Relaxed structures from a DFT study of the bcc Mo(110) / 15 atomic planes of O-terminated monoclinic MoO2(010) / bcc Mo(110) junction

They can include metastable forms and reference structures, such as a clean host or a free molecule. Learned potentials proposed many of the starting structures, and made any amorphous part.

The stack (Mo150O60), relaxed in r2SCAN under constraints:
210
Lattice="5.497 0 0 -2.8518 15.0243 0 0 0 46" pbc="T T F"
Mo 1.824 1.252 6.5
Mo 4.572 1.252 6.5
Mo -0.026 3.756 6.5
Mo 2.723 3.756 6.5
Mo 0.873 6.26 6.5
Mo 3.622 6.26 6.5
Mo -0.976 8.764 6.5
Mo 1.772 8.764 6.5
Mo -0.077 11.268 6.5
Mo 2.671 11.268 6.5
Mo -1.927 13.772 6.5
Mo 0.822 13.772 6.5
Mo 0 0 8.747
Mo 2.749 0 8.747
Mo 0.899 2.504 8.747
Mo 3.647 2.504 8.747
Mo -0.951 5.008 8.747
Mo 1.798 5.008 8.747
Mo -0.052 7.512 8.747
Mo 2.697 7.512 8.747
Mo -1.901 10.016 8.747
Mo 0.847 10.016 8.747
Mo -1.002 12.52 8.747
Mo 1.746 12.52 8.747
Mo 4.567 1.245 11.003
Mo 1.825 1.251 11.008
Mo -0.033 3.749 10.999
Mo 2.724 3.752 10.987
Mo 0.872 6.255 10.975
Mo 3.628 6.274 10.985
Mo -0.972 8.774 10.97
Mo 1.771 8.771 10.975
Mo -0.075 11.28 10.991
Mo 2.676 11.276 10.988
Mo -1.939 13.772 11.003
Mo 0.809 13.771 10.996
Mo 0.884 2.505 13.25
Mo -0.947 4.988 13.248
Mo 1.816 5.022 13.209
Mo -0.028 7.528 13.232
Mo 2.706 7.522 13.195
Mo 0.858 10.016 13.187
Mo 3.59 10.016 13.22
Mo 2.598 15.014 13.241
Mo 3.621 2.471 13.286
Mo -1.005 12.497 13.254
Mo 1.724 12.509 13.268
Mo -0.136 14.999 13.268
Mo -0.058 3.725 15.428
Mo 3.655 6.331 15.431
Mo -0.857 8.828 15.397
Mo 2.558 11.155 15.448
Mo 1.642 1.157 15.495
Mo 4.51 1.25 15.545
Mo 2.575 3.754 15.516
Mo 0.873 6.216 15.461
Mo -0.11 11.297 15.54
Mo -2.068 13.701 15.523
Mo 0.741 13.85 15.546
Mo 1.791 8.712 15.589
O 2.33 5.476 16.705
O 3.337 8 16.743
O -1.615 12.037 16.766
O 3.012 0.479 16.918
O 4.183 2.86 16.873
O -0.432 5.468 16.903
Mo -0.484 7.456 17.744
Mo 2.129 12.437 17.745
Mo 2.293 2.332 17.888
Mo 0.967 9.699 17.916
Mo 3.566 4.502 18.027
Mo -1.822 14.65 17.965
O 0.585 11.545 18.747
O 0.692 1.48 18.765
O -0.704 9.177 18.807
O 1.972 14.21 18.799
O 1.928 4.026 18.934
O 3.528 6.352 18.927
O 0.683 6.605 19.128
O 2.147 8.948 19.202
O 3.381 1.599 19.317
O 3.229 11.628 19.293
O -0.627 13.956 19.276
O -0.677 3.925 19.382
Mo 2.255 7.034 20.216
Mo -0.565 12.065 20.233
Mo 5.018 2.045 20.295
Mo 0.852 4.963 20.333
Mo -1.86 9.972 20.298
Mo 0.879 14.941 20.339
O 1.058 3.071 21.237
O 3.799 8.08 21.18
O 1.049 13.065 21.195
O 5.365 0.365 21.33
O 2.495 5.39 21.331
O -0.215 10.394 21.287
O 1.154 7.909 21.607
O 3.932 2.884 21.687
O -0.346 5.583 21.744
O 2.442 10.559 21.747
O -1.589 12.913 21.661
O 2.497 0.547 21.759
Mo -0.488 7.474 22.634
Mo 2.275 2.45 22.665
Mo 3.607 4.561 22.742
Mo 0.886 9.556 22.714
Mo 2.258 12.461 22.656
Mo -1.9 14.561 22.753
O 0.724 1.436 23.642
O 3.449 6.462 23.615
O 0.71 11.454 23.614
O 1.952 4.119 23.731
O -0.764 9.134 23.711
O 1.942 14.122 23.736
O 3.36 1.612 24.087
O 0.594 6.639 24.061
O -2.13 11.634 24.083
O -0.686 3.943 24.187
O 2.09 8.96 24.179
O -0.686 13.948 24.188
Mo 2.258 7.073 25.049
Mo 5.014 2.059 25.059
Mo 0.864 4.968 25.149
Mo -0.459 12.053 25.055
Mo -1.816 9.956 25.156
Mo 0.851 14.961 25.152
O 1.008 3.048 26.032
O 3.797 8.056 26.03
O 5.352 0.39 26.114
O 2.547 5.392 26.07
O -0.124 10.391 26.093
O 1.041 13.062 26.065
O -1.529 12.905 26.547
O 2.507 0.543 26.605
O 3.895 2.854 26.578
O -0.32 5.538 26.608
O 1.186 7.845 26.55
O 2.533 10.594 26.626
Mo 2.223 2.416 27.466
Mo -0.478 7.391 27.509
Mo 2.33 12.449 27.469
Mo -1.91 14.623 27.529
Mo 3.522 4.572 27.576
Mo 0.948 9.559 27.563
O 1.542 4.198 28.412
O 3.163 6.595 28.366
O 0.354 1.605 28.452
O -0.896 9.269 28.479
O 0.636 11.59 28.47
O 1.721 14.219 28.529
Mo 1.421 5.968 29.65
Mo 3.023 8.469 29.668
Mo 4.265 0.863 29.817
Mo -0.144 3.314 29.761
Mo 4.382 5.854 29.839
Mo 0.459 8.353 29.85
Mo 1.675 0.921 29.887
Mo 2.732 3.431 29.926
Mo -0.764 10.89 29.914
Mo 2.093 10.884 29.858
Mo 0.303 13.308 29.866
Mo -2.319 13.45 29.932
Mo 0.533 2.166 32.082
Mo 1.379 4.67 32.083
Mo -0.483 7.116 32.125
Mo 2.272 7.128 32.102
Mo -1.509 12.121 32.143
Mo 1.263 12.166 32.111
Mo -0.521 14.64 32.147
Mo 2.229 14.677 32.093
Mo 3.285 2.116 32.181
Mo 4.113 4.599 32.221
Mo 3.112 9.601 32.159
Mo 0.369 9.678 32.174
Mo 1.39 0.863 34.373
Mo 4.154 0.876 34.378
Mo -0.437 3.375 34.387
Mo 2.279 3.365 34.383
Mo 0.45 5.877 34.378
Mo 3.182 5.876 34.396
Mo -1.412 8.379 34.394
Mo 1.33 8.374 34.385
Mo -0.518 10.888 34.378
Mo 2.226 10.882 34.393
Mo -2.377 13.381 34.383
Mo 0.382 13.392 34.369
Mo 0.461 2.125 36.623
Mo 3.209 2.125 36.623
Mo 1.359 4.629 36.623
Mo 4.108 4.629 36.623
Mo -0.49 7.133 36.623
Mo 2.258 7.133 36.623
Mo 0.409 9.637 36.623
Mo 3.157 9.637 36.623
Mo -1.441 12.141 36.623
Mo 1.308 12.141 36.623
Mo -0.542 14.646 36.623
Mo 2.207 14.646 36.623
Mo 1.385 0.873 38.869
Mo 4.134 0.873 38.869
Mo -0.464 3.377 38.869
Mo 2.284 3.377 38.869
Mo 0.435 5.881 38.869
Mo 3.183 5.881 38.869
Mo -1.415 8.385 38.869
Mo 1.334 8.385 38.869
Mo -0.516 10.889 38.869
Mo 2.233 10.889 38.869
Mo -2.365 13.393 38.869
Mo 0.383 13.393 38.869

The stack (Mo150O60), relaxed in r2SCAN under constraints:
210
Lattice="5.497 0 0 -2.8518 15.0243 0 0 0 46" pbc="T T F"
Mo 1.824 1.252 6.5
Mo 4.572 1.252 6.5
Mo -0.026 3.756 6.5
Mo 2.723 3.756 6.5
Mo 0.873 6.26 6.5
Mo 3.622 6.26 6.5
Mo -0.976 8.764 6.5
Mo 1.772 8.764 6.5
Mo -0.077 11.268 6.5
Mo 2.671 11.268 6.5
Mo -1.927 13.772 6.5
Mo 0.822 13.772 6.5
Mo 0 0 8.747
Mo 2.749 0 8.747
Mo 0.899 2.504 8.747
Mo 3.647 2.504 8.747
Mo -0.951 5.008 8.747
Mo 1.798 5.008 8.747
Mo -0.052 7.512 8.747
Mo 2.697 7.512 8.747
Mo -1.901 10.016 8.747
Mo 0.847 10.016 8.747
Mo -1.002 12.52 8.747
Mo 1.746 12.52 8.747
Mo 1.82 1.257 10.977
Mo 4.575 1.263 10.983
Mo -0.041 3.761 10.99
Mo 2.723 3.762 10.972
Mo 0.845 6.263 10.982
Mo 3.627 6.272 10.987
Mo -0.983 8.775 10.997
Mo 1.75 8.762 10.991
Mo -0.067 11.28 10.987
Mo 2.671 11.27 11
Mo -1.924 13.773 10.992
Mo 0.83 13.779 10.977
Mo 1.794 5.039 13.15
Mo 2.801 0.034 13.215
Mo 0.89 2.515 13.24
Mo 2.618 7.524 13.187
Mo 3.571 10.022 13.221
Mo -0.939 12.539 13.227
Mo -2.808 14.983 13.2
Mo 3.631 2.511 13.26
Mo 4.532 4.965 13.289
Mo -0.128 7.474 13.288
Mo 0.821 9.986 13.278
Mo 1.787 12.497 13.261
Mo 3.148 6.206 15.446
Mo -0.134 11.214 15.438
Mo -0.106 1.288 15.52
Mo 1.471 3.79 15.523
Mo -1.279 8.724 15.488
Mo 2.742 11.358 15.505
Mo -1.702 13.781 15.452
Mo 0.934 13.777 15.516
Mo 0.538 6.334 15.609
Mo 1.632 8.777 15.556
Mo 2.827 1.18 15.695
Mo 4.442 3.671 15.72
O 1.324 10.442 16.841
O 1.259 0.373 16.888
O 0.038 8.028 16.923
O 2.4 13.071 16.896
O 2.679 3.046 17.004
O 4.32 5.433 16.968
Mo 4.92 0.077 17.814
Mo 2.34 5.076 17.785
Mo -0.54 10.03 17.846
Mo 0.832 2.251 17.863
Mo 3.657 7.225 17.901
Mo 0.711 12.206 17.906
O 0.488 14.062 18.744
O 4.665 1.795 18.817
O 0.675 4.107 18.76
O 1.984 6.791 18.793
O 3.395 9.091 18.775
O -0.925 11.745 18.829
O 2.057 1.585 19.334
O 3.304 4.262 19.302
O -0.632 6.598 19.347
O 0.551 9.241 19.259
O 2.005 11.586 19.304
O -2.352 14.257 19.272
Mo -0.507 4.681 20.218
Mo 2.199 9.693 20.231
Mo -0.665 14.703 20.208
Mo 3.587 2.578 20.317
Mo 0.872 7.577 20.317
Mo -2.001 12.594 20.318
O 3.768 0.682 21.16
O 1.053 5.701 21.188
O -1.761 10.699 21.206
O -0.236 3.006 21.282
O 2.523 8.02 21.308
O -0.336 13.023 21.283
O 1.131 0.52 21.644
O 1.105 10.528 21.628
O 3.909 5.511 21.664
O -0.329 8.185 21.744
O 2.314 13.207 21.73
O 2.406 3.191 21.762
Mo 4.974 0.086 22.62
Mo -0.528 10.071 22.644
Mo 0.826 2.19 22.719
Mo 2.239 5.093 22.65
Mo 3.61 7.179 22.732
Mo 0.786 12.183 22.703
O 0.651 4.095 23.612
O 0.577 14.087 23.583
O 4.638 1.749 23.67
O 3.441 9.077 23.651
O -0.841 11.735 23.717
O 1.977 6.755 23.753
O 0.608 9.249 24.042
O -2.28 14.257 24.029
O 3.297 4.263 24.095
O 2.029 11.576 24.122
O 2.021 1.572 24.169
O -0.682 6.584 24.193
Mo -0.624 14.702 24.999
Mo 3.593 2.577 25.131
Mo -0.542 4.7 25.066
Mo 2.231 9.693 25.076
Mo -1.944 12.578 25.098
Mo 0.897 7.608 25.16
O 3.73 0.657 25.986
O -0.197 2.943 25.979
O 0.995 5.696 26.06
O -1.776 10.706 26.088
O -0.298 13.071 26.066
O 2.486 8.068 26.266
O 1.102 10.668 26.424
O 1.144 0.438 26.51
O -0.363 8.356 26.475
O 2.364 13.234 26.531
O 2.463 3.083 26.641
O 3.836 5.467 26.56
Mo 4.965 0.057 27.399
Mo 0.802 2.152 27.525
Mo 2.173 5.041 27.475
Mo -0.532 10.077 27.491
Mo 0.814 12.31 27.471
Mo 3.787 7.286 27.637
O 0.444 4.042 28.08
O -1.09 12.035 28.316
O 4.31 1.845 28.44
O 0.352 14.308 28.426
O 0.07 6.814 28.583
O 1.105 9.332 28.578
Mo 2.684 8.626 29.692
Mo 2.742 0.98 29.78
Mo 3.641 3.504 29.822
Mo 1.718 6.184 29.767
Mo -1.099 13.566 29.798
Mo 1.769 13.589 29.826
Mo 0.095 1.093 29.899
Mo 1.045 3.628 29.909
Mo -0.181 8.488 29.863
Mo 0.932 10.987 29.884
Mo -1.948 11.071 29.883
Mo -1.113 5.944 29.981
Mo 0.78 14.801 32.049
Mo 1.822 2.259 32.113
Mo 4.543 2.284 32.089
Mo -0.06 4.769 32.112
Mo 2.656 4.771 32.144
Mo 0.811 7.278 32.118
Mo 3.535 7.263 32.08
Mo -1.048 9.789 32.076
Mo 1.703 9.752 32.11
Mo -0.123 12.309 32.055
Mo 2.611 12.279 32.104
Mo -1.956 14.774 32.108
Mo -0.053 0.999 34.334
Mo 2.7 1.012 34.336
Mo -0.123 8.51 34.34
Mo -1.952 11.03 34.334
Mo 0.786 11.021 34.338
Mo -1.052 13.529 34.331
Mo 1.683 13.523 34.337
Mo 0.839 3.506 34.351
Mo 3.599 3.508 34.354
Mo -1.012 6.013 34.357
Mo 1.744 6.02 34.353
Mo 2.638 8.53 34.353
Mo 1.767 2.258 36.587
Mo 4.516 2.258 36.587
Mo -0.082 4.762 36.587
Mo 2.666 4.762 36.587
Mo 0.817 7.266 36.587
Mo 3.565 7.266 36.587
Mo -1.033 9.77 36.587
Mo 1.716 9.77 36.587
Mo -0.134 12.274 36.587
Mo 2.614 12.274 36.587
Mo -1.984 14.778 36.587
Mo 0.765 14.778 36.587
Mo -0.057 1.006 38.834
Mo 2.692 1.006 38.834
Mo 0.842 3.51 38.834
Mo 3.591 3.51 38.834
Mo -1.007 6.014 38.834
Mo 1.741 6.014 38.834
Mo -0.108 8.518 38.834
Mo 2.64 8.518 38.834
Mo -1.958 11.022 38.834
Mo 0.791 11.022 38.834
Mo -1.059 13.526 38.834
Mo 1.69 13.526 38.834

The stack (Mo149O60), relaxed in r2SCAN under constraints:
209
Lattice="5.497 0 0 -2.8518 15.0243 0 0 0 46" pbc="T T F"
Mo 1.824 1.252 6.5
Mo 4.572 1.252 6.5
Mo -0.026 3.756 6.5
Mo 2.723 3.756 6.5
Mo 0.873 6.26 6.5
Mo 3.622 6.26 6.5
Mo -0.976 8.764 6.5
Mo 1.772 8.764 6.5
Mo -0.077 11.268 6.5
Mo 2.671 11.268 6.5
Mo -1.927 13.772 6.5
Mo 0.822 13.772 6.5
Mo 0 0 8.747
Mo 2.749 0 8.747
Mo 0.899 2.504 8.747
Mo 3.647 2.504 8.747
Mo -0.951 5.008 8.747
Mo 1.798 5.008 8.747
Mo -0.052 7.512 8.747
Mo 2.697 7.512 8.747
Mo -1.901 10.016 8.747
Mo 0.847 10.016 8.747
Mo -1.002 12.52 8.747
Mo 1.746 12.52 8.747
Mo 1.809 1.257 10.99
Mo 4.573 1.258 10.972
Mo -0.02 3.768 10.987
Mo 2.695 3.758 10.983
Mo 0.867 6.271 10.997
Mo 3.6 6.258 10.992
Mo -0.977 8.765 11.001
Mo 1.783 8.776 10.988
Mo -0.074 11.269 10.992
Mo 2.679 11.275 10.977
Mo -1.924 13.783 10.983
Mo 0.818 13.777 10.977
Mo 2.74 0.012 13.241
Mo 3.643 2.536 13.151
Mo 4.469 5.02 13.188
Mo -0.076 7.519 13.222
Mo 0.911 10.035 13.227
Mo -0.958 12.479 13.2
Mo 1.801 12.555 13.216
Mo 5.481 0.008 13.261
Mo 0.884 2.462 13.288
Mo 1.722 4.97 13.289
Mo 2.671 7.481 13.279
Mo -1.86 9.992 13.262
Mo -0.497 3.701 15.446
Mo 1.716 8.71 15.439
Mo 3.323 1.284 15.523
Mo 0.572 6.22 15.489
Mo -0.905 8.853 15.506
Mo 0.149 11.275 15.452
Mo 2.785 11.272 15.518
Mo -1.109 13.807 15.52
Mo 2.386 3.826 15.611
Mo 3.482 6.272 15.557
Mo 0.793 1.165 15.72
Mo 1.822 13.699 15.696
O 3.173 7.939 16.842
O 1.89 5.527 16.923
O -1.247 10.566 16.897
O 0.255 12.89 16.887
O 4.536 0.542 17.003
O 0.68 2.934 16.966
Mo 4.194 2.572 17.785
Mo 1.31 7.53 17.847
Mo -1.581 12.597 17.813
Mo 0.012 4.722 17.9
Mo 2.56 9.705 17.907
Mo -0.167 14.77 17.859
O 2.336 11.56 18.747
O 2.53 1.603 18.755
O 3.836 4.288 18.79
O -0.253 6.59 18.773
O 0.924 9.245 18.83
O -1.833 14.315 18.815
O 5.159 1.756 19.299
O 1.222 4.095 19.346
O 2.402 6.741 19.261
O -1.644 9.086 19.306
O -0.504 11.755 19.274
O 1.056 14.105 19.334
Mo 1.35 2.175 20.214
Mo 4.051 7.193 20.229
Mo 1.183 12.201 20.212
Mo 5.439 0.071 20.315
Mo 2.725 5.075 20.316
Mo -0.153 10.094 20.321
O 2.909 3.195 21.18
O 0.093 8.198 21.204
O 2.765 13.201 21.164
O 1.614 0.501 21.282
O 4.383 5.516 21.3
O 1.513 10.524 21.288
O 2.962 8.032 21.633
O 0.125 13.039 21.648
O 0.269 3.001 21.656
O 1.53 5.685 21.744
O -1.333 10.704 21.74
O 4.256 0.681 21.759
Mo 4.096 2.585 22.643
Mo 1.329 7.581 22.637
Mo -1.528 12.608 22.63
Mo -0.032 4.669 22.719
Mo 2.63 9.691 22.711
Mo -0.177 14.707 22.721
O 2.512 1.591 23.611
O -0.189 6.56 23.639
O 2.422 11.584 23.604
O 3.828 4.248 23.732
O 0.997 9.242 23.719
O -1.862 14.272 23.679
O 2.471 6.76 24.045
O -0.434 11.765 24.042
O 5.155 1.758 24.087
O -1.63 9.069 24.145
O 1.173 4.082 24.183
O 1.016 14.086 24.173
Mo 4.113 7.182 25.043
Mo 1.22 12.206 25.028
Mo 5.429 0.074 25.136
Mo 1.321 2.197 25.06
Mo -0.101 10.092 25.109
Mo 2.734 5.103 25.154
O 1.633 0.458 25.996
O 2.854 3.198 26.045
O 2.726 13.181 25.998
O 0.095 8.225 26.061
O 1.519 10.561 26.119
O 4.338 5.537 26.237
O 0.204 2.985 26.537
O 1.551 5.851 26.491
O 3.051 8.085 26.5
O -1.288 10.726 26.548
O 0.121 12.97 26.527
O 4.279 0.565 26.619
Mo 1.411 7.654 27.426
Mo -1.556 12.585 27.428
Mo 4.043 2.538 27.517
Mo 2.666 9.764 27.495
Mo -0.233 14.688 27.531
Mo -0.011 4.683 27.591
O 2.296 1.578 28.1
O 2.194 11.752 28.423
O 0.034 6.592 28.473
O -2.247 14.37 28.451
O 1.712 4.326 28.599
O 0.942 9.338 28.594
Mo -0.13 0.981 29.827
Mo 3.406 3.81 29.762
Mo 0.577 11 29.838
Mo 1.614 13.394 29.754
Mo 2.793 1.096 29.928
Mo 1.644 6.153 29.888
Mo -1.966 11.065 29.901
Mo -1.012 13.6 29.925
Mo 0.58 3.414 29.985
Mo 4.297 6.103 29.954
Mo 2.391 8.633 29.951
Mo 1.659 2.276 32.104
Mo 4.358 2.293 32.142
Mo -0.245 4.795 32.07
Mo 0.661 7.323 32.103
Mo 3.414 7.297 32.146
Mo -1.165 9.757 32.091
Mo 1.546 9.796 32.105
Mo -0.232 12.275 32.136
Mo 2.501 12.303 32.064
Mo -2.104 14.804 32.109
Mo 0.695 14.778 32.14
Mo 2.486 4.78 32.154
Mo 1.573 6.033 34.341
Mo 3.393 11.031 34.344
Mo -1.196 13.536 34.345
Mo -0.182 1.024 34.366
Mo 2.55 1.019 34.36
Mo 0.686 3.522 34.368
Mo 3.448 3.539 34.36
Mo 4.339 6.043 34.364
Mo -0.257 8.544 34.374
Mo 2.49 8.534 34.369
Mo 0.656 11.046 34.356
Mo 1.558 13.549 34.361
Mo 1.623 2.277 36.602
Mo 4.372 2.277 36.602
Mo -0.226 4.781 36.602
Mo 2.522 4.781 36.602
Mo 0.673 7.285 36.602
Mo 3.421 7.285 36.602
Mo -1.177 9.789 36.602
Mo 1.572 9.789 36.602
Mo -0.278 12.293 36.602
Mo 2.471 12.293 36.602
Mo -2.127 14.797 36.602
Mo 0.621 14.797 36.602
Mo 2.548 1.025 38.849
Mo 5.297 1.025 38.849
Mo 0.699 3.529 38.849
Mo 3.447 3.529 38.849
Mo 1.597 6.033 38.849
Mo 4.346 6.033 38.849
Mo -0.252 8.537 38.849
Mo 2.496 8.537 38.849
Mo 0.647 11.041 38.849
Mo 3.395 11.041 38.849
Mo -1.203 13.545 38.849
Mo 1.546 13.545 38.849

The stack (Mo150O60, net moment 0.3 μB), relaxed in r2SCAN under constraints:
210
Lattice="5.497 0 0 -2.8518 15.0243 0 0 0 46" pbc="T T F"
Mo 1.824 1.252 6.5
Mo 4.572 1.252 6.5
Mo -0.026 3.756 6.5
Mo 2.723 3.756 6.5
Mo 0.873 6.26 6.5
Mo 3.622 6.26 6.5
Mo -0.976 8.764 6.5
Mo 1.772 8.764 6.5
Mo -0.077 11.268 6.5
Mo 2.671 11.268 6.5
Mo -1.927 13.772 6.5
Mo 0.822 13.772 6.5
Mo 0 0 8.747
Mo 2.749 0 8.747
Mo 0.899 2.504 8.747
Mo 3.647 2.504 8.747
Mo -0.951 5.008 8.747
Mo 1.798 5.008 8.747
Mo -0.052 7.512 8.747
Mo 2.697 7.512 8.747
Mo -1.901 10.016 8.747
Mo 0.847 10.016 8.747
Mo -1.002 12.52 8.747
Mo 1.746 12.52 8.747
Mo 1.82 1.257 10.976
Mo 4.575 1.263 10.983
Mo -0.041 3.761 10.99
Mo 2.723 3.762 10.972
Mo 0.846 6.263 10.982
Mo 3.627 6.272 10.987
Mo -0.983 8.775 10.996
Mo 1.75 8.761 10.991
Mo -0.067 11.28 10.986
Mo 2.67 11.27 10.999
Mo -1.924 13.773 10.992
Mo 0.829 13.779 10.976
Mo 1.794 5.04 13.149
Mo 2.801 0.035 13.214
Mo 0.89 2.516 13.241
Mo 2.62 7.524 13.187
Mo 3.571 10.023 13.22
Mo -0.94 12.54 13.225
Mo -2.809 14.983 13.199
Mo 3.631 2.512 13.26
Mo 4.532 4.966 13.287
Mo -0.128 7.473 13.288
Mo 0.821 9.986 13.277
Mo 1.787 12.496 13.26
Mo 3.147 6.205 15.445
Mo -0.135 11.214 15.437
Mo -0.108 1.288 15.519
Mo 1.473 3.79 15.521
Mo -1.278 8.726 15.486
Mo 2.741 11.36 15.503
Mo -1.703 13.781 15.451
Mo 0.932 13.777 15.513
Mo 0.535 6.334 15.607
Mo 1.632 8.777 15.554
Mo 2.826 1.18 15.694
Mo 4.443 3.672 15.719
O 1.325 10.443 16.838
O 1.258 0.374 16.886
O 0.04 8.029 16.919
O 2.398 13.071 16.893
O 2.685 3.046 17
O 4.327 5.438 16.963
Mo 4.92 0.077 17.813
Mo 2.345 5.073 17.785
Mo -0.537 10.029 17.846
Mo 0.832 2.252 17.862
Mo 3.657 7.226 17.897
Mo 0.709 12.206 17.905
O 0.489 14.059 18.74
O 4.665 1.793 18.814
O 0.686 4.108 18.753
O 1.986 6.787 18.79
O 3.4 9.092 18.774
O -0.925 11.741 18.826
O 2.053 1.584 19.327
O 3.316 4.259 19.295
O -0.632 6.604 19.341
O 0.562 9.238 19.253
O 2.003 11.586 19.297
O -2.35 14.255 19.267
Mo -0.497 4.694 20.215
Mo 2.205 9.701 20.23
Mo -0.663 14.71 20.206
Mo 3.581 2.569 20.318
Mo 0.872 7.572 20.316
Mo -2.005 12.588 20.317
O 3.767 0.676 21.16
O 1.055 5.701 21.191
O -1.759 10.694 21.208
O -0.24 3.009 21.278
O 2.521 8.022 21.306
O -0.341 13.026 21.281
O 1.126 0.521 21.642
O 1.104 10.532 21.627
O 3.906 5.515 21.665
O -0.329 8.185 21.741
O 2.309 13.207 21.728
O 2.399 3.189 21.761
Mo 4.971 0.08 22.618
Mo 2.239 5.088 22.65
Mo -0.527 10.065 22.642
Mo 0.824 2.193 22.718
Mo 3.613 7.185 22.733
Mo 0.787 12.19 22.704
O 0.653 4.095 23.613
O 0.574 14.087 23.586
O 4.639 1.745 23.669
O 3.446 9.077 23.654
O -0.839 11.731 23.718
O 1.98 6.754 23.753
O 0.613 9.246 24.043
O -2.28 14.255 24.029
O 3.296 4.258 24.097
O 2.03 11.579 24.121
O 2.017 1.57 24.167
O -0.681 6.588 24.193
Mo -0.626 14.704 25
Mo 3.586 2.565 25.133
Mo -0.542 4.703 25.066
Mo 2.236 9.699 25.076
Mo -1.946 12.574 25.098
Mo 0.896 7.601 25.16
O 3.727 0.651 25.991
O -0.206 2.942 25.983
O 0.994 5.698 26.065
O -1.771 10.707 26.093
O -0.303 13.072 26.071
O 2.486 8.068 26.266
O 1.104 10.671 26.426
O 1.141 0.439 26.512
O -0.363 8.357 26.476
O 2.362 13.232 26.532
O 2.456 3.086 26.649
O 3.832 5.473 26.562
Mo 4.963 0.054 27.402
Mo 0.797 2.152 27.526
Mo 2.17 5.036 27.47
Mo -0.529 10.077 27.492
Mo 0.814 12.311 27.471
Mo 3.788 7.291 27.638
O 0.44 4.04 28.084
O -1.088 12.034 28.322
O 4.307 1.842 28.443
O 0.35 14.308 28.429
O 0.07 6.814 28.583
O 1.106 9.331 28.579
Mo 2.684 8.625 29.693
Mo 2.741 0.979 29.784
Mo 3.64 3.502 29.827
Mo 1.717 6.184 29.764
Mo -1.1 13.566 29.801
Mo 1.769 13.588 29.828
Mo 0.094 1.092 29.9
Mo 1.045 3.627 29.912
Mo -0.18 8.488 29.865
Mo 0.932 10.987 29.885
Mo -1.949 11.069 29.886
Mo -1.113 5.943 29.982
Mo 1.821 2.258 32.115
Mo 4.543 2.284 32.091
Mo -0.06 4.769 32.113
Mo 2.656 4.77 32.145
Mo 0.811 7.277 32.118
Mo 3.534 7.263 32.081
Mo -1.049 9.788 32.077
Mo 1.702 9.751 32.111
Mo -0.123 12.309 32.056
Mo 2.61 12.279 32.106
Mo -1.957 14.773 32.109
Mo 0.78 14.801 32.051
Mo -0.053 0.999 34.335
Mo 2.7 1.012 34.337
Mo -0.123 8.509 34.341
Mo -1.952 11.03 34.335
Mo 0.786 11.02 34.339
Mo -1.052 13.529 34.332
Mo 1.682 13.523 34.338
Mo 0.839 3.506 34.352
Mo 3.599 3.508 34.355
Mo -1.012 6.013 34.357
Mo 1.744 6.019 34.353
Mo 2.638 8.53 34.353
Mo 1.767 2.258 36.587
Mo 4.516 2.258 36.587
Mo -0.082 4.762 36.587
Mo 2.666 4.762 36.587
Mo 0.817 7.266 36.587
Mo 3.565 7.266 36.587
Mo -1.033 9.77 36.587
Mo 1.716 9.77 36.587
Mo -0.134 12.274 36.587
Mo 2.614 12.274 36.587
Mo -1.984 14.778 36.587
Mo 0.765 14.778 36.587
Mo -0.057 1.006 38.834
Mo 2.692 1.006 38.834
Mo 0.842 3.51 38.834
Mo 3.591 3.51 38.834
Mo -1.007 6.014 38.834
Mo 1.741 6.014 38.834
Mo -0.108 8.518 38.834
Mo 2.64 8.518 38.834
Mo -1.958 11.022 38.834
Mo 0.791 11.022 38.834
Mo -1.059 13.526 38.834
Mo 1.69 13.526 38.834
